Relaxed structures: F-43m YNiBi(100) on P42/mnm MgTa2O6(100)

4 cells of YNiBi(100) on 2 of MgTa2O6(100), with [01-1] along [001]; the film is strained by +3.5% and +0.9% in the plane and −0.8% along its normal. The learned potential PET-MAD placed the film on the substrate, for up to three pairs of terminations. DFT then relaxed up to 6 Å on each side of the interface, with the rest of the substrate held and the rest of the film rigid, and the same atoms of each slab alone.

The interface (28 Bi, 16 Mg, 28 Ni, 96 O, 32 Ta and 28 Y atoms), relaxed in r2SCAN+rVV10:
228
Lattice="0 9.1756 0 -9.4115 0 0 0 0 56" pbc="T T F"
O -6.583 2.908 7.502
O -1.877 2.908 7.502
O -6.588 6.266 7.498
O -1.882 6.266 7.498
O -6.279 0 7.635
O -1.573 0 7.635
Mg -7.057 4.588 8.477
Mg -2.352 4.588 8.477
Ta -6.952 1.528 8.607
Ta -2.246 1.528 8.607
Ta -6.952 7.645 8.604
Ta -2.247 7.645 8.604
O -8.205 9.173 9.222
O -3.499 9.173 9.222
O -8.175 2.949 9.461
O -3.469 2.949 9.461
O -8.171 6.227 9.466
O -3.465 6.227 9.466
O -5.72 1.589 10.016
O -1.014 1.589 10.016
O -5.669 4.588 10.048
O -0.963 4.588 10.048
O -5.719 7.586 10.013
O -1.013 7.586 10.013
Mg -9.374 -0.001 10.892
Mg -4.668 -0.001 10.892
Ta -9.398 3.071 10.924
Ta -4.692 3.071 10.924
Ta -9.397 6.106 10.925
Ta -4.691 6.106 10.925
O -8.511 4.588 11.813
O -3.806 4.588 11.813
O -8.469 1.605 11.857
O -3.764 1.605 11.857
O -8.471 7.571 11.858
O -3.765 7.571 11.858
O -6.128 2.977 12.332
O -1.422 2.977 12.332
O -6.129 6.199 12.332
O -1.423 6.199 12.332
O -6.168 0 12.38
O -1.462 0 12.38
Ta -7.059 1.539 13.277
Ta -2.353 1.539 13.277
Mg -7.059 4.588 13.277
Mg -2.353 4.588 13.277
Ta -7.059 7.637 13.277
Ta -2.353 7.637 13.277
O -7.955 0 14.174
O -3.25 0 14.174
O -8.009 2.984 14.227
O -3.303 2.984 14.227
O -8.009 6.192 14.227
O -3.303 6.192 14.227
O -5.656 1.604 14.68
O -0.95 1.604 14.68
O -5.603 4.588 14.733
O -0.897 4.588 14.733
O -5.656 7.571 14.68
O -0.95 7.571 14.68
Mg -4.706 0 15.63
Mg 0 0 15.63
Ta -4.706 3.049 15.63
Ta 0 3.049 15.63
Ta -4.706 6.127 15.63
Ta 0 6.127 15.63
O -8.515 4.588 16.527
O -3.809 4.588 16.527
O -8.461 1.604 16.58
O -3.756 1.604 16.58
O -8.461 7.571 16.58
O -3.756 7.571 16.58
O -6.108 2.984 17.033
O -1.403 2.984 17.033
O -6.108 6.192 17.033
O -1.403 6.192 17.033
O -6.162 0 17.086
O -1.456 0 17.086
Ta -7.059 1.539 17.983
Ta -2.353 1.539 17.983
Mg -7.059 4.588 17.983
Mg -2.353 4.588 17.983
Ta -7.059 7.637 17.983
Ta -2.353 7.637 17.983
O -7.955 0 18.88
O -3.25 0 18.88
O -8.009 2.984 18.933
O -3.303 2.984 18.933
O -8.009 6.192 18.933
O -3.303 6.192 18.933
O -5.656 1.604 19.386
O -0.95 1.604 19.386
O -5.603 4.588 19.439
O -0.897 4.588 19.439
O -5.656 7.571 19.386
O -0.95 7.571 19.386
Mg -4.706 0 20.336
Mg 0 0 20.336
Ta -4.706 3.049 20.336
Ta 0 3.049 20.336
Ta -4.706 6.127 20.336
Ta 0 6.127 20.336
O -8.515 4.585 21.228
O -3.809 4.59 21.228
O -8.473 1.601 21.285
O -3.734 1.613 21.267
O -8.439 7.563 21.267
O -3.767 7.575 21.285
O -6.146 0.031 21.811
O -6.098 2.959 21.782
O -1.389 2.995 21.762
O -6.094 6.18 21.762
O -1.391 6.216 21.782
O -1.44 9.144 21.811
Ta -2.284 1.474 22.638
Ta -6.989 7.701 22.637
Mg -7.064 4.581 22.678
Mg -2.359 4.593 22.679
Ta -7.126 1.578 22.757
Ta -2.421 7.598 22.756
O -3.358 2.98 23.546
O -8.062 6.192 23.545
O -3.297 0.014 23.578
O -8.097 2.975 23.636
O -3.391 6.199 23.635
O -8.003 9.159 23.578
O -5.767 7.552 24.149
O -5.789 1.577 24.214
O -1.062 1.622 24.15
O -1.083 7.596 24.213
O -5.814 4.526 24.286
O -1.107 4.644 24.284
Ta -4.605 3.025 24.91
Ta -9.312 6.147 24.905
Mg -9.383 0.017 25.114
Ta -0.075 3.134 25.096
Ta -4.782 6.038 25.091
Mg -4.678 9.153 25.114
O -3.806 4.531 25.832
O -8.518 4.643 25.837
O -8.685 1.671 26.119
O -4.011 1.694 26.095
O -8.719 7.473 26.095
O -3.982 7.495 26.122
Ni -1.082 2.24 27.091
Ni -5.788 6.913 27.094
Y -8.126 2.244 28.25
Y -3.67 2.241 28.239
Y -8.376 6.904 28.235
Y -3.418 6.904 28.246
Bi -1.268 4.543 28.256
Bi -5.971 4.604 28.252
Bi -6.007 9.153 28.391
Bi -1.3 9.172 28.389
Ni -8.339 4.572 29.86
Ni -3.635 4.571 29.86
Ni -8.345 9.159 29.933
Ni -3.638 9.159 29.933
Bi -8.346 2.284 31.476
Bi -3.667 2.284 31.477
Y -6 4.588 31.469
Y -1.294 4.553 31.471
Bi -8.373 6.858 31.475
Bi -3.64 6.857 31.474
Y -6.004 9.147 31.517
Y -1.299 9.169 31.517
Ni -6.008 2.276 33.081
Ni -1.303 2.276 33.081
Ni -6.008 6.864 33.081
Ni -1.303 6.864 33.081
Y -8.36 2.278 34.665
Y -3.654 2.278 34.665
Bi -6.007 4.572 34.677
Bi -1.301 4.572 34.677
Y -8.36 6.865 34.665
Y -3.654 6.865 34.665
Bi -6.007 9.16 34.677
Bi -1.301 9.16 34.677
Ni -8.361 4.57 36.269
Ni -3.656 4.57 36.269
Ni -8.361 9.158 36.269
Ni -3.656 9.158 36.269
Bi -8.36 2.279 37.864
Bi -3.654 2.279 37.864
Y -6.007 4.572 37.853
Y -1.301 4.572 37.853
Bi -8.36 6.866 37.864
Bi -3.654 6.866 37.864
Y -6.007 9.159 37.853
Y -1.301 9.159 37.853
Ni -6.008 2.276 39.456
Ni -1.303 2.276 39.456
Ni -6.008 6.864 39.456
Ni -1.303 6.864 39.456
Y -8.36 2.278 41.04
Y -3.654 2.278 41.04
Y -8.36 6.865 41.04
Y -3.654 6.865 41.04
Bi -6.007 4.572 41.052
Bi -1.301 4.572 41.052
Bi -6.007 9.16 41.052
Bi -1.301 9.16 41.052
Ni -8.361 4.57 42.644
Ni -3.656 4.57 42.644
Ni -8.361 9.158 42.644
Ni -3.656 9.158 42.644
Bi -8.362 2.279 44.217
Bi -3.657 2.283 44.217
Y -6.013 4.575 44.245
Y -1.301 4.573 44.245
Bi -8.363 6.871 44.217
Bi -3.656 6.867 44.217
Y -6.007 9.161 44.245
Y -1.307 9.162 44.245
Ni -6.012 2.28 45.83
Ni -1.305 2.282 45.831
Ni -6.011 6.87 45.831
Ni -1.307 6.868 45.83
Y -8.366 2.245 47.337
Y -3.657 2.326 47.336
Y -3.66 6.833 47.337
Y -8.363 6.913 47.336
Bi -5.986 4.578 47.506
Bi -1.332 4.581 47.506
Bi -6.038 9.169 47.506
Bi -1.28 9.166 47.506
Ni -8.367 4.575 48.489
Ni -3.661 9.162 48.489

The strained slab of F-43m YNiBi(100) alone (28 Bi, 28 Ni and 28 Y atoms), relaxed in r2SCAN+rVV10:
84
Lattice="0 9.1756 0 -9.4115 0 0 0 0 34.56" pbc="T T F"
Ni -1.295 2.268 6.713
Ni -6.001 6.856 6.712
Bi -6.002 0.055 7.634
Bi -6.003 4.481 7.634
Bi -1.297 4.643 7.634
Bi -1.297 9.069 7.634
Y -8.343 2.268 7.79
Y -3.662 2.268 7.79
Y -8.368 6.856 7.79
Y -3.638 6.856 7.79
Ni -8.355 4.56 9.357
Ni -3.648 4.56 9.358
Ni -8.354 9.148 9.358
Ni -3.649 9.148 9.358
Bi -8.348 2.265 10.929
Bi -3.656 2.265 10.929
Y -1.297 4.546 10.881
Y -6.002 4.571 10.881
Bi -8.362 6.853 10.929
Bi -3.643 6.853 10.929
Y -6.003 9.134 10.881
Y -1.297 9.158 10.881
Ni -6.003 2.263 12.502
Ni -1.297 2.263 12.502
Ni -6.003 6.851 12.502
Ni -1.297 6.851 12.502
Y -8.354 2.265 14.086
Y -3.649 2.265 14.086
Bi -6.001 4.559 14.098
Bi -1.296 4.559 14.098
Y -8.354 6.853 14.086
Y -3.649 6.853 14.086
Bi -6.001 9.147 14.098
Bi -1.296 9.147 14.098
Ni -8.356 4.557 15.69
Ni -3.65 4.557 15.69
Ni -8.356 9.145 15.69
Ni -3.65 9.145 15.69
Bi -8.354 2.266 17.285
Bi -3.648 2.266 17.285
Y -6.001 4.559 17.273
Y -1.296 4.559 17.273
Bi -8.354 6.853 17.285
Bi -3.648 6.853 17.285
Y -6.001 9.146 17.273
Y -1.296 9.146 17.273
Ni -6.003 2.263 18.877
Ni -1.297 2.263 18.877
Ni -6.003 6.851 18.877
Ni -1.297 6.851 18.877
Y -8.354 2.265 20.461
Y -3.649 2.265 20.461
Bi -6.001 4.559 20.473
Bi -1.296 4.559 20.473
Y -8.354 6.853 20.461
Y -3.649 6.853 20.461
Bi -6.001 9.147 20.473
Bi -1.296 9.147 20.473
Ni -8.356 4.557 22.065
Ni -3.65 4.557 22.065
Ni -8.356 9.145 22.065
Ni -3.65 9.145 22.065
Bi -8.356 2.267 23.638
Bi -3.652 2.27 23.638
Bi -8.357 6.858 23.638
Bi -3.65 6.854 23.638
Y -6.007 4.562 23.665
Y -1.295 4.56 23.666
Y -6.001 9.148 23.666
Y -1.301 9.149 23.665
Ni -6.007 2.267 25.251
Ni -1.299 2.269 25.252
Ni -6.005 6.857 25.252
Ni -1.301 6.855 25.251
Y -8.36 2.232 26.758
Y -3.652 2.313 26.757
Y -3.654 6.82 26.758
Y -8.357 6.901 26.757
Bi -5.98 4.566 26.926
Bi -1.327 4.568 26.927
Bi -6.032 9.156 26.927
Bi -1.275 9.153 26.926
Ni -8.361 4.562 27.91
Ni -3.655 9.149 27.91
